Relaxed crystal structures

CsMnBr3 (P63/mmc), relaxed in r2SCAN:
{"group": "P6_3/mmc", "cell": {"a": 7.688, "c": 6.473}, "sites": [["Cs", "2c", "1/3", "2/3", 0.25], ["Mn", "2a", 0, 0, 0], ["Br", "6h", 0.839, 0.678, 0.25]]}

LiMnCl3 (P1), relaxed in r2SCAN:
{"group": "P1", "cell": {"a": 6.361, "b": 6.897, "c": 9.409, "alpha": 83.59, "beta": 90.05, "gamma": 90.23}, "sites": [["Li", "1a", 0, 0.3, 0.15], ["Li", "1a", 0.496, 0.2261, 0.8689], ["Li", "1a", 0.0099, 0.2956, 0.6626], ["Li", "1a", 0.5002, 0.8219, 0.1461], ["Mn", "1a", 0.0089, 0.6923, 0.3465], ["Mn", "1a", 0.5075, 0.8294, 0.6654], ["Mn", "1a", -0.0006, 0.6874, 0.8572], ["Mn", "1a", 0.5078, 0.206, 0.343], ["Cl", "1a", 0.32, 0.5114, 0.2527], ["Cl", "1a", 0.8492, 0.3538, 0.4171], ["Cl", "1a", 0.8421, 0.667, 0.102], ["Cl", "1a", 0.6849, 0.518, 0.7551], ["Cl", "1a", 0.168, 0.6698, 0.5952], ["Cl", "1a", 0.15, 0.3545, 0.9087], ["Cl", "1a", 0.8202, -0.0003, 0.7633], ["Cl", "1a", 0.3342, 0.8552, 0.9064], ["Cl", "1a", 0.3586, 0.167, 0.5893], ["Cl", "1a", 0.1894, 0.0042, 0.2569], ["Cl", "1a", 0.6561, 0.1644, 0.1046], ["Cl", "1a", 0.6692, 0.852, 0.4186]]}

Cu3Mn2Cl10 (C2/m), relaxed in r2SCAN:
{"group": "C2/m", "cell": {"a": 6.592, "b": 16.939, "c": 5.833, "beta": 90.2}, "sites": [["Cu", "2c", 0, 0, 0.5], ["Cu", "4g", 0, 0.4032, 0], ["Mn", "4g", 0, 0.1892, 0], ["Cl", "4i", 0.3663, 0, 0.224], ["Cl", "8j", 0.3451, 0.1942, 0.2163], ["Cl", "8j", 0.3561, 0.4029, 0.2713]]}

Cu3Mn2Cl10 (C2/m), relaxed in r2SCAN:
{"group": "C2/m", "cell": {"a": 6.454, "b": 17.019, "c": 5.628, "beta": 89.99}, "sites": [["Cu", "2c", 0, 0, 0.5], ["Cu", "4g", 0, 0.195, 0], ["Mn", "4g", 0, 0.3991, 0], ["Cl", "4i", 0.3493, 0, 0.2498], ["Cl", "8j", 0.3589, 0.2047, 0.2381], ["Cl", "8j", 0.3475, 0.3998, 0.2483]]}

LiMn3CrTe5 (C2/m), relaxed in r2SCAN:
{"group": "C2/m", "cell": {"a": 7.11, "b": 20.611, "c": 6.571, "beta": 90.19}, "sites": [["Mn", "2a", 0, 0, 0], ["Mn", "4g", 0, 0.2037, 0], ["Mn", "4g", 0, 0.3972, 0], ["Mn", "2c", 0, 0, 0.5], ["Li", "4h", 0, 0.2026, 0.5], ["Cr", "4h", 0, 0.4, 0.5], ["Te", "4i", 0.3416, 0, 0.2616], ["Te", "8j", 0.3338, 0.1971, 0.2508], ["Te", "8j", 0.3297, 0.4013, 0.2475]]}
